Relaxed structures: Im-3m Ta(110) on F-43m BeTe(110)

6 cells of Ta(110) on 2 of BeTe(110), with [1-1-1] along [001]; the film is strained by −1.1% and −1.1% in the plane and +1.2% along its normal. The learned potential PET-MAD placed the film on the substrate, for up to three pairs of terminations. DFT then relaxed up to 6 Å on each side of the interface, with the rest of the substrate held and the rest of the film rigid, and the same atoms of each slab alone.

The interface (Be20Ta30Te20), relaxed in r2SCAN+rVV10:
70
Lattice="0 5.6448 0 -7.983 0 0 0 0 43.2" pbc="T T F"
Te -7.978 1.301 6.814
Te -3.986 1.301 6.814
Be -5.982 2.413 7.455
Be -1.99 2.413 7.455
Be -7.981 0.013 8.896
Be -3.989 0.013 8.896
Te -5.985 4.237 8.978
Te -1.993 4.237 8.978
Te -7.981 1.399 10.943
Te -3.989 1.399 10.943
Be -5.985 2.812 10.969
Be -1.994 2.812 10.969
Be -3.991 0 12.939
Be 0 0 12.939
Te -5.987 4.234 12.939
Te -1.996 4.234 12.939
Te -3.991 1.411 14.935
Te 0 1.411 14.935
Be -5.987 2.822 14.935
Be -1.996 2.822 14.935
Be -3.991 0 16.93
Be 0 0 16.93
Te -5.987 4.234 16.93
Te -1.996 4.234 16.93
Te -3.991 1.411 18.926
Te 0 1.411 18.926
Be -5.987 2.822 18.926
Be -1.996 2.822 18.926
Be -3.977 0.009 20.936
Te -2.017 4.217 20.92
Te -5.979 4.285 20.86
Be -0.026 5.629 20.917
Be -5.94 2.744 22.657
Te -7.974 1.467 22.86
Be -2.014 2.823 22.924
Te -4.019 1.33 23.009
Te -5.693 3.815 24.84
Te -1.911 4.436 24.847
Be -5.213 0.615 25.214
Be -7.576 0.95 25.195
Ta -3.785 4.117 26.981
Ta -1.091 0.296 27.119
Ta -6.411 2.224 27.058
Ta -1.107 3.041 27.13
Ta -6.47 5.13 27.142
Ta -3.715 1.286 27.243
Ta -5.085 3.161 29.422
Ta -2.446 5.003 29.425
Ta -5.095 0.336 29.452
Ta -7.747 1.262 29.451
Ta -2.425 2.192 29.484
Ta -7.758 4.08 29.469
Ta -1.095 0.313 31.791
Ta -3.756 1.254 31.791
Ta -6.417 2.195 31.791
Ta -1.095 3.135 31.791
Ta -3.756 4.076 31.791
Ta -6.417 5.017 31.791
Ta -5.087 0.314 34.176
Ta -7.748 1.254 34.176
Ta -2.426 2.195 34.176
Ta -5.087 3.136 34.176
Ta -7.748 4.077 34.176
Ta -2.426 5.018 34.176
Ta -1.096 0.311 36.412
Ta -3.757 1.251 36.412
Ta -6.418 2.192 36.412
Ta -1.096 3.133 36.412
Ta -3.757 4.074 36.412
Ta -6.418 5.015 36.412

The strained slab of Im-3m Ta(110) alone (Ta30), relaxed in r2SCAN+rVV10:
30
Lattice="0 5.6448 0 -7.983 0 0 0 0 22.4" pbc="T T F"
Ta -1.111 0.332 6.609
Ta -3.773 1.272 6.609
Ta -6.434 2.213 6.609
Ta -1.111 3.154 6.609
Ta -3.772 4.095 6.609
Ta -6.433 5.035 6.609
Ta -5.103 0.331 8.866
Ta -7.764 1.272 8.866
Ta -2.442 2.213 8.866
Ta -5.103 3.154 8.866
Ta -7.764 4.094 8.866
Ta -2.442 5.035 8.866
Ta -1.111 0.331 11.201
Ta -3.772 1.272 11.201
Ta -6.433 2.212 11.201
Ta -1.111 3.153 11.201
Ta -3.772 4.094 11.201
Ta -6.433 5.035 11.201
Ta -5.103 0.331 13.586
Ta -7.764 1.272 13.586
Ta -2.442 2.213 13.586
Ta -5.103 3.154 13.586
Ta -7.764 4.095 13.586
Ta -2.442 5.035 13.586
Ta -1.112 0.328 15.821
Ta -3.773 1.269 15.821
Ta -6.434 2.21 15.821
Ta -1.112 3.151 15.821
Ta -3.773 4.091 15.821
Ta -6.434 5.032 15.821
